Relaxed surfaces of Ti3GeN2 (P63/mmc)

Miller indices refer to the conventional cell with roughly a = 3.0 Å, c = 18.0 Å. A slab's termination, or an adsorbate's site, needn't be the most stable one. Unless it was free, the lattice is the bulk crystal's, which may come from another functional.

A (10-12) slab (8 Ge, 16 N and 24 Ti atoms), relaxed in r2SCAN:
48
Lattice="2.9967 0 0 0 18.6338 0 0 0 26.8378" pbc="T T F"
Ti 1.498 5.93 7.549
Ge 1.498 3.481 8.008
N 0 6.838 8.468
Ti 0 1.363 8.954
N 1.498 0.039 9.237
Ti 1.498 7.621 9.739
Ti 0 5.157 9.868
Ti 0 17.326 9.859
N 1.498 15.834 10.139
Ti 0 14.545 10.646
N 0 8.713 10.737
Ge 1.498 12.217 10.658
Ge 0 2.861 11.03
N 1.498 6.087 11.037
Ti 1.498 0.67 11.334
Ti 1.498 9.628 11.728
N 0 17.922 11.776
Ti 0 7.082 12.194
Ti 1.498 16.506 12.238
Ti 1.498 4.587 12.44
N 0 15.062 12.586
Ti 1.498 13.687 13.097
N 1.498 8.139 13.23
Ge 0 11.456 13.158
N 0 5.435 13.607
Ge 1.498 2.117 13.68
Ti 0 18.52 13.741
N 1.498 17.145 14.252
Ti 0 8.986 14.398
Ti 1.498 6.492 14.644
Ti 0 15.701 14.6
Ti 0 3.946 15.11
N 1.498 14.285 15.062
Ti 0 12.903 15.504
N 0 7.487 15.801
Ge 1.498 10.712 15.808
N 1.498 4.86 16.101
Ge 0 1.356 16.18
Ti 1.498 17.662 16.192
N 0 16.373 16.699
Ti 1.498 8.416 16.97
Ti 1.498 14.881 16.979
Ti 0 5.952 17.099
N 0 13.534 17.6
Ti 1.498 12.211 17.883
N 1.498 6.736 18.37
Ge 0 10.092 18.83
Ti 0 7.643 19.288

A (10-12) slab with O added as an adsorbate (24 Ge, 48 N, 1 O and 72 Ti atoms), relaxed in r2SCAN with the first 78 atoms held:
145
Lattice="8.9902 0 0 0 18.6338 0 0 0 26.8378" pbc="T T F"
Ti 1.498 5.93 6.299
Ti 4.495 5.93 6.299
Ti 7.492 5.93 6.299
Ge 1.498 3.481 6.758
Ge 4.495 3.481 6.758
Ge 7.492 3.481 6.758
N 0 6.838 7.218
N 2.997 6.838 7.218
N 5.993 6.838 7.218
Ti 0 1.363 7.704
Ti 2.997 1.363 7.704
Ti 5.993 1.363 7.704
N 1.498 0.039 7.987
N 4.495 0.039 7.987
N 7.492 0.039 7.987
Ti 1.498 7.621 8.489
Ti 4.495 7.621 8.489
Ti 7.492 7.621 8.489
Ti 0 5.157 8.618
Ti 2.997 5.157 8.618
Ti 5.993 5.157 8.618
Ti 0 17.326 8.609
Ti 2.997 17.326 8.609
Ti 5.993 17.326 8.609
N 1.498 15.834 8.889
N 4.495 15.834 8.889
N 7.492 15.834 8.889
Ge 1.498 12.217 9.408
Ge 4.495 12.217 9.408
Ge 7.492 12.217 9.408
Ti 0 14.545 9.396
Ti 2.997 14.545 9.396
Ti 5.993 14.545 9.396
N 0 8.713 9.487
N 2.997 8.713 9.487
N 5.993 8.713 9.487
Ge 0 2.861 9.78
Ge 2.997 2.861 9.78
Ge 5.993 2.861 9.78
N 1.498 6.087 9.787
N 4.495 6.087 9.787
N 7.492 6.087 9.787
Ti 1.498 0.67 10.084
Ti 4.495 0.67 10.084
Ti 7.492 0.67 10.084
Ti 1.498 9.628 10.478
Ti 4.495 9.628 10.478
Ti 7.492 9.628 10.478
N 0 17.922 10.526
N 2.997 17.922 10.526
N 5.993 17.922 10.526
Ti 0 7.082 10.944
Ti 2.997 7.082 10.944
Ti 5.993 7.082 10.944
Ti 1.498 16.506 10.988
Ti 4.495 16.506 10.988
Ti 7.492 16.506 10.988
Ti 1.498 4.587 11.19
Ti 4.495 4.587 11.19
Ti 7.492 4.587 11.19
N 0 15.062 11.336
N 2.997 15.062 11.336
N 5.993 15.062 11.336
Ti 1.498 13.687 11.847
Ti 4.495 13.687 11.847
Ti 7.492 13.687 11.847
Ge 0 11.456 11.908
Ge 2.997 11.456 11.908
Ge 5.993 11.456 11.908
N 1.498 8.139 11.98
N 4.495 8.139 11.98
N 7.492 8.139 11.98
Ge 1.498 2.117 12.43
Ge 4.495 2.117 12.43
Ge 7.492 2.117 12.43
N 0 5.435 12.357
N 2.997 5.435 12.357
N 5.993 5.435 12.357
Ti 0.001 18.516 12.494
Ti 2.996 18.516 12.494
Ti 5.993 18.517 12.493
N 1.498 17.143 13.004
N 4.495 17.144 13.003
N 7.492 17.144 13.003
Ti 2.998 8.986 13.142
Ti 5.993 8.984 13.147
Ti 8.989 8.986 13.142
Ti 1.498 6.494 13.395
Ti 4.497 6.499 13.402
Ti 7.49 6.499 13.402
Ti 0.001 15.7 13.353
Ti 2.996 15.7 13.353
Ti 5.993 15.701 13.352
N 1.498 14.281 13.814
N 4.496 14.284 13.812
N 7.491 14.284 13.812
Ti 0 3.949 13.867
Ti 2.997 3.949 13.867
Ti 5.993 3.947 13.866
Ti 2.999 12.904 14.253
Ti 5.993 12.905 14.251
Ti 8.987 12.904 14.253
Ge 1.498 10.731 14.518
Ge 4.497 10.713 14.531
Ge 7.49 10.713 14.531
N 3.002 7.495 14.559
N 5.993 7.479 14.556
N 8.985 7.495 14.559
N 1.498 4.876 14.846
Ge 0.001 1.352 14.937
Ge 2.995 1.352 14.937
Ge 5.993 1.35 14.936
N 4.501 4.864 14.864
N 7.486 4.864 14.864
Ti 1.498 17.655 14.947
Ti 4.495 17.656 14.945
Ti 7.492 17.656 14.945
N 0 16.363 15.456
N 2.997 16.363 15.456
N 5.993 16.363 15.455
Ti 1.498 8.446 15.679
Ti 4.509 8.42 15.721
Ti 7.478 8.42 15.721
Ti 1.498 14.868 15.735
Ti 4.495 14.872 15.733
Ti 7.492 14.872 15.733
Ti 3.011 5.975 15.847
Ti 8.975 5.975 15.847
Ti 5.993 5.945 15.851
N 5.993 13.52 16.348
N 0.002 13.516 16.352
N 2.995 13.516 16.352
Ti 1.498 12.183 16.637
Ti 4.498 12.192 16.622
Ti 7.489 12.192 16.622
N 1.498 6.802 16.965
N 4.472 6.767 17.162
N 7.515 6.767 17.162
Ge 3.011 10.033 17.48
Ge 8.976 10.033 17.48
Ge 5.993 10.085 17.557
Ti 5.993 7.638 18.026
Ti 0.16 7.609 18.194
Ti 2.836 7.609 18.194
O 1.498 7.508 19.472
